Relaxed point defects in ZrBi2 (Pnnm)

Each is one defect in a periodic cell, named by the atoms that it adds and removes. Nearby atoms may have rearranged, and its site needn't be the most stable one. Unless it was free, the lattice is the bulk crystal's, which may come from another functional.

One Zr vacancy (Bi48Zr23), relaxed in r2SCAN+rVV10:
71
Lattice="-10.3066 0 0 0 0 -12.072 0 -15.5413 -24.1441" pbc="T T T"
Zr -6.852 -15.447 -34.225
Bi -9.022 -14.608 -32.218
Bi -5.048 -13.891 -32.194
Zr -6.864 -15.453 -30.18
Bi -1.603 -13.183 -30.18
Bi -7.886 -12.417 -30.18
Bi -5.048 -13.891 -28.166
Zr -10.068 -11.624 -28.157
Bi -2.74 -10.886 -28.167
Bi -9.022 -14.608 -28.142
Bi -1.644 -13.17 -26.171
Zr -6.852 -15.447 -26.135
Zr -4.92 -11.649 -26.127
Bi -10.151 -9.445 -26.112
Bi -7.965 -12.379 -26.049
Bi -9.048 -14.659 -24.144
Bi -5.026 -13.908 -24.144
Bi -2.585 -10.968 -24.144
Bi -6.702 -10.085 -24.144
Zr -1.683 -7.888 -24.144
Bi -7.965 -12.379 -22.239
Zr -4.92 -11.649 -22.161
Bi -10.151 -9.445 -22.176
Bi -3.877 -8.692 -22.155
Bi -1.644 -13.17 -22.117
Bi -6.38 -6.898 -22.111
Zr -10.068 -11.624 -20.131
Bi -2.74 -10.886 -20.121
Bi -6.761 -10.15 -20.143
Zr -1.678 -7.852 -20.118
Zr -8.615 -7.683 -20.122
Bi -3.548 -5.417 -20.112
Zr -4.915 -11.64 -18.108
Bi -10.171 -9.388 -18.108
Bi -3.899 -8.662 -18.108
Bi -6.404 -6.881 -18.108
Bi -0.129 -6.119 -18.108
Zr -5.384 -3.902 -18.108
Bi -6.761 -10.15 -16.073
Zr -1.678 -7.852 -16.098
Zr -8.615 -7.683 -16.094
Bi -3.548 -5.417 -16.104
Bi -7.572 -4.658 -16.094
Zr -0.232 -3.865 -16.091
Bi -3.877 -8.692 -14.061
Bi -6.38 -6.898 -14.105
Bi -0.124 -6.16 -14.085
Zr -5.382 -3.9 -14.088
Bi -2.412 -3.099 -14.089
Bi -8.716 -2.352 -14.069
Zr -8.586 -7.664 -12.072
Bi -3.533 -5.412 -12.072
Bi -7.55 -4.688 -12.072
Zr -0.235 -3.895 -12.072
Bi -5.288 -1.648 -12.072
Bi -1.287 -0.889 -12.072
Bi -0.124 -6.16 -10.059
Zr -5.382 -3.9 -10.056
Bi -2.412 -3.099 -10.055
Bi -8.716 -2.352 -10.075
Zr -3.486 -0.091 -10.05
Bi -7.572 -4.658 -8.051
Zr -0.232 -3.865 -8.053
Bi -1.257 -0.844 -8.051
Bi -5.303 -1.638 -8.046
Bi -2.408 -3.089 -6.036
Bi -8.723 -2.346 -6.036
Zr -3.483 -0.084 -6.036
Bi -5.303 -1.638 -4.026
Bi -1.257 -0.844 -4.021
Zr -3.486 -0.091 -2.022

One Bi vacancy (Bi47Zr24), relaxed in r2SCAN+rVV10:
71
Lattice="-10.3066 0 0 0 0 -12.072 0 -15.5413 -24.1441" pbc="T T T"
Zr -6.807 -15.466 -34.142
Bi -9.048 -14.665 -32.191
Bi -5.011 -13.897 -32.188
Zr -6.828 -15.452 -30.18
Bi -1.616 -13.174 -30.18
Bi -7.908 -12.431 -30.18
Bi -9.048 -14.665 -28.169
Bi -5.011 -13.897 -28.172
Zr -10.074 -11.677 -28.152
Bi -2.756 -10.887 -28.157
Zr -6.807 -15.466 -26.218
Zr -4.981 -11.648 -26.156
Bi -10.188 -9.413 -26.164
Bi -1.582 -13.226 -26.112
Bi -8.012 -12.64 -26.007
Bi -5.081 -13.91 -24.144
Zr -10.127 -11.631 -24.144
Bi -2.787 -10.898 -24.144
Bi -6.812 -10.175 -24.144
Zr -1.694 -7.872 -24.144
Bi -8.012 -12.64 -22.281
Bi -1.582 -13.226 -22.176
Zr -4.981 -11.648 -22.132
Bi -10.188 -9.413 -22.124
Bi -3.908 -8.668 -22.123
Bi -6.414 -6.89 -22.131
Bi -6.82 -10.181 -20.173
Bi -3.502 -5.38 -20.153
Zr -10.074 -11.677 -20.137
Bi -2.756 -10.887 -20.131
Zr -1.692 -7.853 -20.12
Zr -8.622 -7.699 -20.12
Zr -4.957 -11.628 -18.108
Bi -10.187 -9.422 -18.108
Bi -3.903 -8.676 -18.108
Bi -6.415 -6.888 -18.108
Bi -0.121 -6.134 -18.108
Zr -5.359 -3.92 -18.108
Zr -1.692 -7.853 -16.096
Zr -8.622 -7.699 -16.096
Bi -3.502 -5.38 -16.063
Bi -7.545 -4.665 -16.086
Zr -0.215 -3.867 -16.08
Bi -6.82 -10.181 -16.043
Bi -3.908 -8.668 -14.093
Bi -6.414 -6.89 -14.085
Bi -0.125 -6.13 -14.076
Zr -5.345 -3.903 -14.077
Bi -8.718 -2.298 -14.063
Bi -2.342 -3.001 -13.985
Zr -8.619 -7.689 -12.072
Bi -3.53 -5.408 -12.072
Bi -7.539 -4.659 -12.072
Zr -0.174 -3.852 -12.072
Bi -5.327 -1.645 -12.072
Bi -1.064 -0.536 -12.072
Bi -2.342 -3.001 -10.159
Bi -0.125 -6.13 -10.069
Zr -5.345 -3.903 -10.067
Bi -8.718 -2.298 -10.081
Zr -3.483 -0.1 -10.074
Bi -7.545 -4.665 -8.058
Zr -0.215 -3.867 -8.064
Bi -5.263 -1.649 -8.045
Bi -1.256 -0.899 -8.045
Bi -2.394 -3.116 -6.036
Bi -8.684 -2.371 -6.036
Zr -3.463 -0.097 -6.036
Bi -5.263 -1.649 -4.027
Bi -1.256 -0.899 -4.027
Zr -3.483 -0.1 -1.998
